Relaxed structures: bilayer Sr2CuO2I2

The layers stand free in vacuum.

One layer alone (1 Cu, 2 I, 2 O and 2 Sr atoms), relaxed in r2SCAN+rVV10:
7
Lattice="4.0114 0 0 0 4.0114 0 0 0 32.4" pbc="T T F"
I 0 0 17.781
Sr 2.006 2.006 19.529
Cu 0 0 21.182
O 2.006 0 21.182
O 0 2.006 21.182
Sr 2.006 2.006 22.835
I 0 0 24.585
